Relaxed structures: R-3m HgIn(11-20) on Fm-3m TaN(100)

2 cells of HgIn(11-20) on 6 of TaN(100), with [2-201] along [011]; the film is strained by +3.6% and +1.5% in the plane and −3.6% along its normal. The learned potential PET-MAD placed the film on the substrate, for up to three pairs of terminations. DFT then relaxed up to 6 Å on each side of the interface, with the rest of the substrate held and the rest of the film rigid, and the same atoms of each slab alone.

The interface (14 Hg, 14 In, 36 N and 36 Ta atoms), relaxed in r2SCAN+rVV10:
100
Lattice="-6.2063 0 0 -3.1032 -9.3095 0 0 0 38.4" pbc="T T F"
N -6.484 -6.307 7.052
N -3.381 -6.307 7.052
N -6.484 -3.204 7.052
N -3.381 -3.204 7.052
N -3.381 -0.101 7.052
N -0.277 -0.101 7.052
Ta -8.037 -7.862 7.413
Ta -4.934 -7.862 7.413
Ta -4.934 -4.759 7.413
Ta -1.831 -4.759 7.413
Ta -4.934 -1.655 7.413
Ta -1.831 -1.655 7.413
Ta -6.444 -6.285 9.339
Ta -3.341 -6.285 9.339
Ta -6.444 -3.182 9.339
Ta -3.341 -3.182 9.339
Ta -3.341 -0.079 9.339
Ta -0.238 -0.079 9.339
N -7.995 -7.833 9.59
N -4.892 -7.833 9.59
N -4.892 -4.73 9.59
N -1.789 -4.73 9.59
N -4.892 -1.627 9.59
N -1.789 -1.627 9.59
N -6.507 -6.299 11.594
N -3.404 -6.299 11.594
N -6.507 -3.196 11.594
N -3.404 -3.196 11.594
N -3.404 -0.093 11.594
N -0.301 -0.093 11.594
Ta -8.05 -7.848 11.805
Ta -4.947 -7.848 11.805
Ta -4.947 -4.745 11.805
Ta -1.844 -4.745 11.805
Ta -4.947 -1.641 11.805
Ta -1.844 -1.641 11.805
Ta -6.277 -6.228 13.786
Ta -3.468 -6.211 13.829
Ta -3.182 -3.172 13.824
Ta -6.579 -3.145 13.8
Ta -3.513 -0.03 13.832
Ta -0.059 -0.039 13.814
N -4.87 -7.947 13.931
N -1.795 -1.424 13.925
N -7.988 -7.621 14.002
N -1.762 -4.84 14.036
N -4.88 -4.537 14.039
N -4.869 -1.754 13.997
N -3.378 -9.218 16.033
N -6.391 -6.172 16.023
N -6.491 -3.238 16.033
N -3.31 -0.188 16.033
Ta -5.054 -7.798 16.09
N -3.399 -6.31 16.074
N -3.28 -3.097 16.058
Ta -1.633 -1.616 16.074
Ta -7.901 -7.812 16.199
Ta -4.996 -1.594 16.192
Ta -1.799 -4.808 16.27
Ta -4.884 -4.603 16.272
N -4.905 -7.826 18.193
Ta -3.377 -3.219 18.249
N -1.787 -1.579 18.171
Ta -0.115 -0.066 18.225
Ta -3.475 -0.017 18.216
Ta -6.556 -6.242 18.301
Ta -3.333 -6.179 18.253
Ta -6.349 -3.171 18.289
N -4.84 -1.645 18.435
N -8.069 -7.751 18.452
N -4.922 -4.785 18.524
N -1.78 -4.624 18.516
Hg -3.067 -3.143 21.149
Hg -3.561 -0.023 21.082
In -3.625 -9.299 21.173
In -6.589 -6.243 21.292
Hg -3.469 -6.215 21.253
In -6.137 -3.203 21.258
Hg -5.114 -1.551 23.548
In -2.058 -1.646 23.555
In -7.381 -7.937 23.712
Hg -4.291 -8.03 23.753
In -5.921 -4.674 23.941
Hg -2.839 -4.695 23.96
Hg -8.339 -6.737 26.138
In -5.236 -6.737 26.138
In -6.787 -2.082 26.138
Hg -3.684 -2.082 26.138
In -7.572 -9.069 27.796
Hg -4.471 -9.065 27.822
Hg -6.022 -4.41 27.822
In -2.918 -4.414 27.796
Hg -8.338 -6.737 29.591
In -5.234 -6.734 29.554
In -6.786 -2.079 29.554
Hg -3.683 -2.083 29.591
In -7.558 -9.061 31.225
In -2.904 -4.406 31.225
Hg -4.453 -9.06 31.388
Hg -6.005 -4.405 31.388

The strained slab of R-3m HgIn(11-20) alone (14 Hg and 14 In atoms), relaxed in r2SCAN+rVV10:
28
Lattice="-6.2063 0 0 -3.1032 -9.3095 0 0 0 24" pbc="T T F"
Hg -6.646 -8.983 6.727
Hg -3.45 -2.907 6.799
In -3.549 -8.942 6.938
In -6.515 -2.837 6.967
Hg -3.724 -5.914 7.464
In -6.832 -5.779 7.691
In -2.009 -1.488 9.415
Hg -5.046 -1.399 9.405
In -6.853 -7.968 9.836
Hg -3.771 -8.043 9.885
Hg -2.521 -4.47 9.996
In -5.515 -4.29 10.16
Hg -8.203 -6.604 12.118
In -5.1 -6.604 12.118
In -6.651 -1.949 12.118
Hg -3.548 -1.949 12.118
In -7.437 -8.936 13.776
Hg -4.335 -8.932 13.802
Hg -5.886 -4.277 13.802
In -2.782 -4.282 13.776
In -5.098 -6.601 15.534
In -6.65 -1.947 15.534
Hg -8.202 -6.605 15.571
Hg -3.547 -1.95 15.571
In -7.423 -8.928 17.205
In -2.768 -4.273 17.205
Hg -4.318 -8.927 17.368
Hg -5.869 -4.272 17.368
